Relaxed structures from a DFT study of Si substituting for Al at the Σ3 (112)[1-10] symmetric tilt grain boundary in CsCl-type IrAl

They can include metastable forms and reference structures, such as a clean host or a free molecule. Learned potentials proposed many of the starting structures, and made any amorphous part.

A periodic cell (Al79Ir80Si), relaxed in r2SCAN with the first 24 atoms held:
160
Lattice="8.4672 5.1851 0 -8.4672 5.1851 0 0 0 24.7844" pbc="T T T"
Ir -2.117 1.778 0
Ir 2.117 1.778 0
Al -6.35 4.373 0
Al -2.117 4.373 0
Al 2.117 4.373 0
Al 6.35 4.373 0
Ir -2.117 6.963 0
Ir 2.117 6.963 0
Al 0 0.901 1.334
Al -4.234 6.087 1.334
Al 0 6.087 1.334
Al 4.234 6.087 1.334
Ir -4.233 3.48 1.367
Ir 0 3.48 1.367
Ir 4.233 3.48 1.367
Ir 0 8.665 1.367
Al 0 0.901 23.45
Ir -4.233 3.48 23.418
Ir 0 3.48 23.418
Ir 4.233 3.48 23.418
Al -4.234 6.087 23.45
Al 0 6.087 23.45
Al 4.234 6.087 23.45
Ir 0 8.665 23.418
Al -2.116 2.599 2.494
Al 2.117 2.599 2.493
Ir -6.35 5.199 2.524
Ir -2.117 5.199 2.524
Ir 2.117 5.2 2.525
Ir 6.35 5.199 2.525
Al -2.117 7.784 2.493
Al 2.117 7.784 2.494
Al -4.234 4.327 3.746
Al 0 4.327 3.746
Al 4.233 4.327 3.744
Al 0 9.512 3.746
Ir 0 1.731 3.779
Ir -4.234 6.916 3.778
Ir 0 6.916 3.779
Ir 4.234 6.915 3.78
Ir -2.117 3.454 4.98
Ir 2.117 3.454 4.979
Al -6.35 6.043 4.965
Al -2.117 6.043 4.965
Al 2.116 6.043 4.967
Al 6.351 6.043 4.967
Ir -2.117 8.639 4.979
Ir 2.117 8.639 4.98
Al 0.001 2.584 6.196
Ir -4.233 5.176 6.198
Ir 0 5.177 6.198
Ir 4.235 5.172 6.199
Al -4.233 7.769 6.199
Al 0 7.77 6.196
Al 4.234 7.77 6.197
Ir 0.001 10.362 6.198
Ir -2.114 1.713 7.421
Ir 2.121 1.714 7.416
Al -6.348 4.311 7.429
Al -2.117 4.311 7.429
Al 2.117 4.309 7.427
Al 6.353 4.309 7.427
Ir -2.118 6.9 7.416
Ir 2.117 6.898 7.421
Al -0.003 0.835 8.649
Ir -4.232 3.437 8.625
Ir -0.001 3.439 8.615
Ir 4.235 3.451 8.643
Al -4.232 6.026 8.647
Al 0.007 6.021 8.649
Al 4.235 6.039 8.623
Ir 0.004 8.624 8.615
Al -2.125 2.564 9.907
Al 2.095 2.551 9.884
Ir 2.149 5.131 9.882
Ir 6.322 5.132 9.881
Ir -6.343 5.153 9.875
Ir -2.12 5.153 9.875
Al -2.093 7.736 9.884
Al 2.128 7.749 9.907
Ir -0.008 1.685 11.017
Si 4.234 4.246 11.043
Ir 4.235 6.793 11.028
Ir -4.233 6.916 11.007
Ir 0.011 6.871 11.017
Al -4.233 4.248 11.069
Al 0.01 4.266 11.056
Al -0.009 9.452 11.056
Ir -2.101 3.416 12.389
Ir 2.203 3.43 12.352
Al -6.349 6.005 12.394
Al -2.114 6.005 12.394
Al 2.103 6.016 12.414
Al 6.368 6.016 12.414
Ir -2.212 8.616 12.351
Ir 2.094 8.601 12.388
Al -4.232 4.296 13.731
Al 0.01 4.289 13.725
Al 4.234 4.319 13.714
Al -0.007 9.475 13.726
Ir 0.011 1.718 13.764
Ir -4.231 6.903 13.759
Ir -0.007 6.904 13.764
Ir 4.236 6.913 13.78
Al -2.111 2.596 14.889
Al 2.122 2.597 14.88
Ir -6.348 5.181 14.915
Ir -2.115 5.181 14.915
Ir 2.12 5.174 14.915
Ir 6.351 5.174 14.914
Al -2.119 7.782 14.88
Al 2.116 7.782 14.889
Al 0.002 0.864 16.138
Al 0.002 6.05 16.138
Al -4.231 6.051 16.139
Al 4.236 6.051 16.142
Ir -4.231 3.466 16.176
Ir 0.004 3.462 16.17
Ir 4.235 3.461 16.169
Ir 0.001 8.647 16.17
Ir -2.114 1.733 17.371
Ir 2.118 1.733 17.37
Al -6.349 4.33 17.359
Al -2.114 4.33 17.359
Al 2.119 4.328 17.36
Al 6.351 4.328 17.359
Ir -2.114 6.919 17.371
Ir 2.118 6.918 17.371
Ir 0.001 0.007 18.589
Al -4.232 2.602 18.589
Al 0.002 2.6 18.588
Al 4.235 2.601 18.587
Ir -4.232 5.194 18.591
Ir 0.002 5.193 18.589
Ir 4.235 5.193 18.589
Al 0.001 7.786 18.588
Ir -2.116 3.468 19.809
Ir 2.118 3.467 19.808
Al -6.349 6.056 19.818
Al -2.116 6.056 19.818
Al 2.117 6.056 19.819
Al 6.352 6.056 19.819
Ir -2.117 8.653 19.808
Ir 2.117 8.653 19.809
Ir 0.001 1.739 21.007
Al -4.233 4.336 21.04
Al 0 4.336 21.04
Al 4.234 4.335 21.04
Ir -4.233 6.925 21.008
Ir 0 6.925 21.007
Ir 4.234 6.925 21.007
Al 0 9.521 21.039
Al -2.116 2.604 22.291
Al 2.117 2.604 22.291
Ir -6.35 5.204 22.262
Ir -2.116 5.205 22.262
Ir 2.117 5.204 22.262
Ir 6.351 5.204 22.262
Al -2.117 7.789 22.291
Al 2.117 7.789 22.291

A periodic cell (Al79Ir80Si), relaxed in r2SCAN with the first 24 atoms held:
160
Lattice="8.4672 5.1851 0 -8.4672 5.1851 0 0 0 24.7844" pbc="T T T"
Ir -2.117 1.778 0
Ir 2.117 1.778 0
Al -6.35 4.373 0
Al -2.117 4.373 0
Al 2.117 4.373 0
Al 6.35 4.373 0
Ir -2.117 6.963 0
Ir 2.117 6.963 0
Al 0 0.901 1.334
Al -4.234 6.087 1.334
Al 0 6.087 1.334
Al 4.234 6.087 1.334
Ir -4.233 3.48 1.367
Ir 0 3.48 1.367
Ir 4.233 3.48 1.367
Ir 0 8.665 1.367
Al 0 0.901 23.45
Ir -4.233 3.48 23.418
Ir 0 3.48 23.418
Ir 4.233 3.48 23.418
Al -4.234 6.087 23.45
Al 0 6.087 23.45
Al 4.234 6.087 23.45
Ir 0 8.665 23.418
Al -2.116 2.603 2.493
Al 2.117 2.603 2.494
Ir -6.35 5.204 2.525
Ir -2.117 5.204 2.525
Ir 2.116 5.204 2.525
Ir 6.35 5.203 2.526
Al -2.117 7.787 2.492
Al 2.117 7.788 2.494
Al -4.233 4.334 3.744
Al -0.001 4.334 3.744
Al 4.232 4.334 3.745
Al 0.001 9.519 3.745
Ir 0 1.737 3.78
Ir -4.232 6.923 3.78
Ir -0.001 6.923 3.78
Ir 4.234 6.922 3.78
Ir -2.117 3.465 4.98
Ir 2.116 3.465 4.98
Al -6.348 6.054 4.966
Al -2.116 6.055 4.971
Al 2.116 6.054 4.966
Al 6.351 6.054 4.966
Ir -2.117 8.645 4.981
Ir 2.117 8.65 4.98
Ir 0.004 0.003 6.2
Al -4.232 2.597 6.197
Al 0 2.597 6.197
Al 4.235 2.596 6.198
Ir -4.229 5.191 6.197
Ir -0.003 5.191 6.197
Ir 4.231 5.188 6.2
Al 0 7.782 6.198
Ir -2.115 1.728 7.421
Ir 2.12 1.731 7.419
Al -6.354 4.322 7.43
Al -2.116 4.325 7.426
Al 2.122 4.322 7.43
Al 6.352 4.339 7.404
Ir 2.118 6.916 7.419
Ir -2.115 6.928 7.458
Al 0.001 0.855 8.649
Ir 4.263 3.448 8.624
Ir -4.23 3.453 8.616
Ir 0 3.453 8.616
Al -4.249 6.027 8.632
Al 0.019 6.027 8.632
Al 4.237 6.04 8.649
Ir -0.026 8.634 8.623
Al -2.116 2.585 9.899
Al 2.124 2.588 9.904
Ir 6.352 5.116 9.869
Ir -6.342 5.175 9.873
Ir -2.115 5.197 9.858
Ir 2.112 5.175 9.873
Si -2.116 7.776 9.913
Al 2.112 7.774 9.904
Ir -0.002 1.709 11.016
Ir -4.17 6.926 10.982
Ir -0.063 6.927 10.981
Ir 4.238 6.894 11.017
Al -4.225 4.296 11.061
Al -0.007 4.296 11.061
Al 4.212 4.311 11.075
Al 0.022 9.497 11.074
Ir -2.121 3.411 12.389
Ir 2.107 3.416 12.387
Al -6.341 6.007 12.394
Al -2.115 5.987 12.419
Al 2.111 6.007 12.394
Al 6.353 6 12.392
Ir -2.122 8.603 12.354
Ir 2.117 8.601 12.387
Al -4.236 4.273 13.729
Al 0.004 4.272 13.729
Al 4.235 4.272 13.73
Ir -4.234 6.878 13.748
Ir 0.006 6.878 13.748
Al 0 9.456 13.729
Ir 0.002 1.696 13.759
Ir 4.236 6.881 13.759
Al -2.115 2.575 14.885
Al 2.119 2.578 14.884
Ir -6.35 5.162 14.917
Ir -2.115 5.16 14.917
Ir 2.121 5.162 14.917
Ir 6.353 5.157 14.912
Al -2.115 7.762 14.876
Al 2.119 7.762 14.884
Al 0.002 0.848 16.138
Al -4.232 6.034 16.134
Al 0.003 6.034 16.134
Al 4.237 6.033 16.138
Ir -4.231 3.444 16.17
Ir 0.002 3.444 16.17
Ir 4.237 3.443 16.167
Ir 0.001 8.628 16.167
Ir -2.115 1.718 17.369
Ir 2.119 1.719 17.369
Al -6.349 4.315 17.358
Al -2.115 4.315 17.36
Al 2.119 4.315 17.358
Al 6.352 4.314 17.357
Ir -2.115 6.904 17.366
Ir 2.118 6.904 17.369
Al 0.002 2.588 18.588
Ir -4.232 5.181 18.588
Ir 0.001 5.181 18.588
Ir 4.235 5.18 18.588
Al -4.232 7.773 18.587
Al 0.001 7.773 18.587
Al 4.235 7.773 18.588
Ir 0.001 10.365 18.588
Ir -2.116 3.458 19.807
Ir 2.118 3.458 19.807
Al -6.349 6.047 19.817
Al -2.116 6.047 19.817
Al 2.118 6.047 19.817
Al 6.351 6.046 19.818
Ir -2.116 8.643 19.806
Ir 2.117 8.643 19.807
Ir 0 1.733 21.007
Al -4.234 4.329 21.038
Al 0 4.329 21.039
Al 4.234 4.329 21.039
Ir -4.233 6.918 21.006
Ir 0 6.918 21.006
Ir 4.234 6.918 21.007
Al 0 9.514 21.038
Al -2.116 2.6 22.291
Al 2.117 2.6 22.29
Ir -6.35 5.201 22.261
Ir -2.116 5.201 22.261
Ir 2.117 5.201 22.261
Ir 6.351 5.2 22.261
Al -2.117 7.785 22.29
Al 2.117 7.785 22.29

A periodic cell (Al79Ir80Si), relaxed in r2SCAN with the first 24 atoms held:
160
Lattice="8.4672 5.1851 0 -8.4672 5.1851 0 0 0 24.7844" pbc="T T T"
Ir -2.117 1.778 0
Ir 2.117 1.778 0
Al -6.35 4.373 0
Al -2.117 4.373 0
Al 2.117 4.373 0
Al 6.35 4.373 0
Ir -2.117 6.963 0
Ir 2.117 6.963 0
Al 0 0.901 1.334
Al -4.234 6.087 1.334
Al 0 6.087 1.334
Al 4.234 6.087 1.334
Ir -4.233 3.48 1.367
Ir 0 3.48 1.367
Ir 4.233 3.48 1.367
Ir 0 8.665 1.367
Al 0 0.901 23.45
Ir -4.233 3.48 23.418
Ir 0 3.48 23.418
Ir 4.233 3.48 23.418
Al -4.234 6.087 23.45
Al 0 6.087 23.45
Al 4.234 6.087 23.45
Ir 0 8.665 23.418
Al -2.116 2.602 2.494
Al 2.117 2.602 2.494
Ir -6.351 5.202 2.524
Ir -2.117 5.202 2.523
Ir 2.117 5.202 2.524
Ir 6.35 5.202 2.524
Al -2.117 7.787 2.494
Al 2.117 7.787 2.493
Al -4.233 4.332 3.745
Al -0.001 4.332 3.745
Al 4.233 4.332 3.746
Al 0 9.517 3.746
Ir 0 1.735 3.779
Ir -4.234 6.92 3.778
Ir 0 6.921 3.778
Ir 4.234 6.92 3.779
Ir -2.117 3.461 4.979
Ir 2.116 3.461 4.978
Al -2.116 6.049 4.964
Al 6.351 6.05 4.968
Al -6.35 6.05 4.967
Al 2.117 6.05 4.967
Ir -2.117 8.646 4.979
Ir 2.117 8.646 4.978
Al -4.232 2.592 6.197
Al 0 2.592 6.197
Al 4.233 2.592 6.196
Ir -8.466 5.184 6.198
Ir -4.231 5.185 6.197
Ir -0.001 5.185 6.197
Ir 4.234 5.184 6.198
Al 0.002 7.777 6.196
Ir -2.115 1.723 7.418
Ir 2.119 1.725 7.418
Al -6.347 4.321 7.426
Al -2.116 4.321 7.433
Al 2.115 4.321 7.426
Al 6.352 4.322 7.427
Ir -2.115 6.907 7.416
Ir 2.118 6.91 7.418
Al 0.001 0.854 8.648
Ir -4.229 3.451 8.615
Ir -0.001 3.451 8.615
Ir 4.232 3.45 8.617
Al -4.231 6.035 8.645
Al 0 6.035 8.645
Al 4.236 6.039 8.648
Ir 0.005 8.635 8.617
Al -2.115 2.589 9.907
Al 2.124 2.578 9.905
Ir -6.346 5.168 9.871
Ir -2.115 5.178 9.9
Ir 2.116 5.169 9.87
Ir 6.352 5.166 9.88
Al -2.116 7.782 9.87
Al 2.112 7.763 9.905
Ir -0.002 1.704 11.022
Ir -4.199 6.873 11.025
Ir -0.033 6.873 11.025
Ir 4.239 6.889 11.022
Al -4.251 4.27 11.054
Al 0.018 4.27 11.054
Al 4.233 4.278 11.06
Al 0.002 9.463 11.06
Ir 2.117 3.414 12.393
Ir -2.122 3.516 12.393
Al -6.347 6.006 12.394
Si -2.114 6.024 12.394
Al 2.118 6.006 12.394
Al 6.353 6.015 12.394
Ir -2.121 8.537 12.393
Ir 2.106 8.599 12.393
Al -4.251 4.27 13.732
Al 0.018 4.27 13.733
Al 4.233 4.278 13.726
Al 0.002 9.464 13.727
Ir -0.001 1.704 13.764
Ir -4.197 6.873 13.76
Ir -0.032 6.873 13.761
Ir 4.24 6.889 13.764
Al -2.115 2.59 14.88
Al 2.125 2.579 14.881
Ir -6.345 5.169 14.916
Ir -2.114 5.179 14.887
Ir 2.117 5.169 14.915
Ir 6.353 5.167 14.906
Al -2.115 7.783 14.917
Al 2.113 7.764 14.881
Al 0.002 0.855 16.138
Al -4.23 6.036 16.141
Al 0.001 6.036 16.141
Al 4.237 6.04 16.138
Ir -4.228 3.452 16.171
Ir -0.001 3.452 16.171
Ir 4.232 3.451 16.168
Ir 0.006 8.636 16.169
Ir -2.115 1.724 17.367
Ir 2.119 1.725 17.368
Al -6.346 4.321 17.36
Al -2.115 4.321 17.353
Al 2.116 4.322 17.36
Al 6.352 4.323 17.359
Ir -2.115 6.908 17.37
Ir 2.119 6.911 17.368
Al -4.232 2.592 18.589
Al 0.001 2.592 18.589
Al 4.234 2.593 18.589
Ir -8.465 5.185 18.587
Ir -4.231 5.185 18.588
Ir 0 5.185 18.588
Ir 4.234 5.185 18.587
Al 0.003 7.778 18.589
Ir -2.116 3.461 19.806
Ir 2.117 3.462 19.807
Al -2.116 6.049 19.821
Al -6.349 6.05 19.818
Al 2.117 6.05 19.818
Al 6.351 6.05 19.817
Ir -2.116 8.646 19.806
Ir 2.118 8.646 19.807
Ir 0 1.735 21.006
Al -4.233 4.331 21.04
Al 0 4.331 21.04
Al 4.234 4.331 21.039
Ir -4.233 6.92 21.007
Ir 0.001 6.92 21.007
Ir 4.234 6.92 21.006
Al 0 9.516 21.039
Al -2.116 2.601 22.291
Al 2.117 2.602 22.291
Ir -6.35 5.202 22.261
Ir -2.117 5.202 22.262
Ir 2.117 5.202 22.261
Ir 6.351 5.202 22.26
Al -2.117 7.787 22.291
Al 2.117 7.787 22.291

A slab (Al79Ir80Si), relaxed in r2SCAN with the first 24 atoms held:
160
Lattice="8.4672 5.1851 0 -8.4672 5.1851 0 0 0 36.31" pbc="T T F"
Al -0.002 0.932 17.431
Ir -4.236 3.514 17.407
Ir -0.002 3.514 17.407
Ir 4.231 3.514 17.407
Al -4.236 6.117 17.431
Al -0.002 6.117 17.431
Al 4.231 6.117 17.431
Ir -0.002 8.699 17.407
Ir -2.119 1.817 18.763
Ir 2.114 1.817 18.763
Al -6.353 4.407 18.77
Al -2.119 4.407 18.77
Al 2.114 4.407 18.77
Al 6.348 4.407 18.77
Ir -2.119 7.002 18.763
Ir 2.114 7.002 18.763
Al -0.002 0.924 20.101
Ir -4.236 3.503 20.126
Ir -0.002 3.503 20.126
Ir 4.231 3.503 20.126
Al -4.236 6.109 20.101
Al -0.002 6.109 20.101
Al 4.231 6.109 20.101
Ir -0.002 8.688 20.126
Al -6.353 5.972 6.501
Al -2.119 5.972 6.501
Al 2.115 5.972 6.501
Al 6.348 5.972 6.501
Ir -2.121 3.376 6.653
Ir 2.113 3.376 6.653
Ir -2.121 8.561 6.653
Ir 2.113 8.561 6.653
Al -4.239 4.305 7.506
Al -0.005 4.305 7.506
Al 4.228 4.305 7.506
Al -0.005 9.49 7.506
Ir -0.003 1.664 7.677
Ir -4.236 6.849 7.677
Ir -0.003 6.849 7.677
Ir 4.231 6.849 7.677
Al -2.122 2.58 8.924
Al 2.111 2.58 8.924
Al -2.122 7.765 8.924
Al 2.111 7.765 8.924
Ir -6.357 5.177 8.964
Ir -2.123 5.177 8.964
Ir 2.11 5.177 8.964
Ir 6.344 5.177 8.964
Al -0.006 0.881 10.072
Al -4.24 6.066 10.072
Al -0.006 6.066 10.072
Al 4.228 6.066 10.072
Ir -4.24 3.48 10.156
Ir -0.007 3.48 10.156
Ir 4.227 3.48 10.156
Ir -0.007 8.665 10.156
Al -6.356 4.337 11.35
Ir -2.123 1.742 11.373
Ir 2.11 1.742 11.373
Al -2.122 4.337 11.35
Al 2.111 4.337 11.35
Al 6.345 4.337 11.35
Ir -2.123 6.927 11.373
Ir 2.11 6.927 11.373
Ir -0.006 0.035 12.588
Al -4.239 2.624 12.554
Al -0.005 2.624 12.554
Al 4.228 2.624 12.554
Ir -4.24 5.22 12.588
Ir -0.006 5.22 12.588
Ir 4.228 5.22 12.588
Al -0.005 7.809 12.554
Ir -2.122 3.49 13.798
Ir 2.112 3.49 13.798
Al -6.355 6.08 13.803
Al -2.122 6.08 13.803
Al 2.112 6.08 13.803
Al 6.345 6.08 13.803
Ir -2.122 8.675 13.798
Ir 2.112 8.675 13.798
Ir -0.004 1.773 15
Al -4.238 4.365 15.018
Al -0.004 4.365 15.018
Al 4.229 4.365 15.018
Ir -4.238 6.958 14.999
Ir -0.004 6.958 15
Ir 4.229 6.958 15
Al -0.004 9.55 15.018
Ir -6.354 5.232 16.248
Ir -2.12 5.232 16.249
Ir 2.114 5.232 16.248
Ir 6.347 5.232 16.249
Al -2.12 2.634 16.272
Al 2.114 2.634 16.272
Al -2.12 7.819 16.272
Al 2.114 7.819 16.272
Al -2.12 2.627 21.269
Al 2.114 2.626 21.268
Ir -6.353 5.228 21.279
Ir -2.12 5.228 21.279
Ir 2.114 5.228 21.279
Ir 6.348 5.228 21.278
Al -2.119 7.811 21.268
Al 2.114 7.812 21.269
Ir -0.004 1.754 22.535
Al -4.237 4.349 22.514
Al 4.23 4.349 22.509
Al -0.005 4.35 22.511
Ir -4.237 6.937 22.534
Ir -0.004 6.939 22.535
Ir 4.23 6.938 22.536
Al -0.003 9.535 22.511
Ir -2.122 3.487 23.725
Ir 2.111 3.487 23.722
Al -6.353 6.069 23.749
Al -2.121 6.069 23.748
Al 2.112 6.07 23.748
Al 6.348 6.07 23.748
Ir -2.121 8.672 23.722
Ir 2.112 8.672 23.725
Ir -0.003 0.002 24.946
Ir -0.007 5.187 24.946
Ir 4.229 5.182 24.942
Al -4.237 2.599 24.966
Al -0.002 2.601 24.966
Al 4.23 2.595 24.955
Ir -4.238 5.183 24.953
Al -0.006 7.786 24.966
Ir -2.118 1.741 26.161
Ir 2.116 1.744 26.159
Al -6.351 4.331 26.245
Al -2.124 4.331 26.245
Al 2.108 4.328 26.236
Al 6.351 4.328 26.236
Ir -2.126 6.929 26.159
Ir 2.108 6.926 26.161
Ir 4.229 3.437 27.348
Al 0 0.839 27.386
Ir -4.238 3.425 27.364
Ir -0.009 3.439 27.355
Al -4.237 6.025 27.409
Al -0.007 6.024 27.386
Al 4.23 6.031 27.359
Ir 0 8.623 27.355
Ir -6.336 5.108 28.648
Ir -2.133 5.107 28.648
Ir 2.138 5.075 28.648
Ir 6.327 5.074 28.648
Al 2.081 2.547 28.809
Al -2.134 2.557 28.815
Al -2.087 7.731 28.809
Al 2.129 7.742 28.816
Ir -0.027 1.616 29.657
Si 4.233 4.241 29.695
Ir 4.233 6.748 29.652
Ir 0.023 6.801 29.657
Ir -4.237 6.939 29.667
Al -4.235 4.247 29.803
Al -0.013 4.219 29.818
Al 0.012 9.405 29.818

A slab (Al79Ir80Si), relaxed in r2SCAN with the first 24 atoms held:
160
Lattice="8.4672 5.1851 0 -8.4672 5.1851 0 0 0 36.31" pbc="T T F"
Al -0.002 0.932 17.431
Ir -4.236 3.514 17.407
Ir -0.002 3.514 17.407
Ir 4.231 3.514 17.407
Al -4.236 6.117 17.431
Al -0.002 6.117 17.431
Al 4.231 6.117 17.431
Ir -0.002 8.699 17.407
Ir -2.119 1.817 18.763
Ir 2.114 1.817 18.763
Al -6.353 4.407 18.77
Al -2.119 4.407 18.77
Al 2.114 4.407 18.77
Al 6.348 4.407 18.77
Ir -2.119 7.002 18.763
Ir 2.114 7.002 18.763
Al -0.002 0.924 20.101
Ir -4.236 3.503 20.126
Ir -0.002 3.503 20.126
Ir 4.231 3.503 20.126
Al -4.236 6.109 20.101
Al -0.002 6.109 20.101
Al 4.231 6.109 20.101
Ir -0.002 8.688 20.126
Al -6.424 6.014 6.498
Al -2.049 6.013 6.497
Al 2.114 5.994 6.528
Al 6.35 5.993 6.53
Ir -2.196 3.435 6.676
Ir 2.128 3.401 6.66
Ir -2.133 8.585 6.661
Ir 2.194 8.618 6.676
Si -4.235 4.476 6.908
Al -0.007 4.309 7.498
Al 4.23 4.32 7.534
Al 0.002 9.494 7.497
Ir -4.235 6.735 7.649
Ir -0.029 1.693 7.678
Ir 0.024 6.877 7.677
Ir 4.231 6.882 7.687
Al -2.131 2.588 8.945
Al 2.123 2.574 8.918
Al -2.131 7.759 8.919
Al 2.123 7.774 8.946
Ir -6.357 5.174 8.974
Ir -2.12 5.174 8.974
Ir 2.11 5.181 8.97
Ir 6.346 5.181 8.971
Al 0.007 0.878 10.067
Ir 4.228 3.474 10.141
Al -4.238 6.047 10.072
Al -0.016 6.063 10.067
Al 4.229 6.066 10.075
Ir -4.239 3.467 10.188
Ir -0.001 3.477 10.157
Ir -0.01 8.661 10.156
Ir -2.113 1.732 11.38
Ir 2.115 1.741 11.373
Al -6.355 4.332 11.352
Al -2.12 4.332 11.351
Al 2.114 4.333 11.351
Al 6.345 4.332 11.352
Ir -2.126 6.925 11.373
Ir 2.104 6.917 11.379
Al -4.237 2.621 12.549
Ir -0.002 0.028 12.588
Al -0.002 2.619 12.553
Al 4.23 2.621 12.551
Ir -4.239 5.22 12.593
Ir -0.008 5.213 12.588
Ir 4.229 5.214 12.589
Al -0.006 7.804 12.553
Ir -2.121 3.486 13.8
Ir 2.112 3.486 13.799
Al -6.354 6.076 13.802
Al -2.121 6.076 13.802
Al 2.112 6.076 13.804
Al 6.347 6.076 13.804
Ir -2.121 8.671 13.799
Ir 2.114 8.671 13.8
Ir -0.003 1.769 15
Al -4.237 4.362 15.018
Al -0.005 4.362 15.017
Al 4.23 4.363 15.018
Ir -4.237 6.956 15.001
Ir -0.004 6.954 15
Ir 4.23 6.955 15
Al -0.002 9.547 15.017
Ir -6.353 5.231 16.25
Ir -2.12 5.231 16.25
Ir 2.114 5.23 16.248
Ir 6.348 5.23 16.248
Al -2.12 2.632 16.271
Al 2.114 2.632 16.271
Al -2.119 7.817 16.272
Al 2.114 7.817 16.271
Al -2.119 2.627 21.268
Al 2.114 2.627 21.269
Ir -6.353 5.228 21.278
Ir -2.12 5.228 21.278
Ir 2.114 5.228 21.278
Ir 6.348 5.228 21.278
Al -2.119 7.812 21.269
Al 2.114 7.812 21.269
Ir -0.004 1.754 22.534
Al -4.237 4.35 22.512
Al -0.004 4.35 22.512
Al 4.23 4.35 22.512
Ir -4.237 6.939 22.534
Ir -0.003 6.939 22.534
Ir 4.23 6.939 22.534
Al -0.004 9.535 22.512
Ir -2.121 3.487 23.723
Ir 2.112 3.487 23.722
Al -6.354 6.07 23.748
Al -2.12 6.07 23.748
Al 2.113 6.07 23.748
Al 6.347 6.07 23.748
Ir -2.121 8.672 23.722
Ir 2.112 8.672 23.723
Ir -4.238 5.187 24.944
Ir -0.004 5.187 24.944
Ir 4.229 5.187 24.944
Ir 8.463 5.187 24.944
Al -4.237 2.6 24.966
Al -0.003 2.6 24.966
Al 4.23 2.6 24.966
Al -0.003 7.785 24.966
Ir -2.121 1.741 26.157
Ir 2.112 1.741 26.157
Al -6.354 4.329 26.24
Al -2.12 4.329 26.24
Al 2.113 4.329 26.24
Al 6.347 4.329 26.24
Ir -2.121 6.926 26.157
Ir 2.112 6.926 26.157
Ir -4.237 3.436 27.35
Ir -0.004 3.436 27.35
Ir 4.23 3.436 27.35
Ir -0.004 8.621 27.35
Al -0.003 0.839 27.387
Al -4.236 6.024 27.387
Al -0.003 6.024 27.387
Al 4.231 6.024 27.387
Ir -6.35 5.107 28.638
Ir -2.117 5.107 28.638
Ir 2.117 5.107 28.638
Ir 6.351 5.107 28.638
Al -2.119 2.564 28.803
Al 2.114 2.564 28.803
Al -2.119 7.749 28.803
Al 2.114 7.749 28.803
Ir -0.001 1.634 29.658
Ir -4.234 6.819 29.658
Ir -0.001 6.819 29.658
Ir 4.233 6.819 29.658
Al -4.233 4.23 29.811
Al 0.001 4.23 29.811
Al 4.234 4.23 29.811
Al 0.001 9.415 29.811
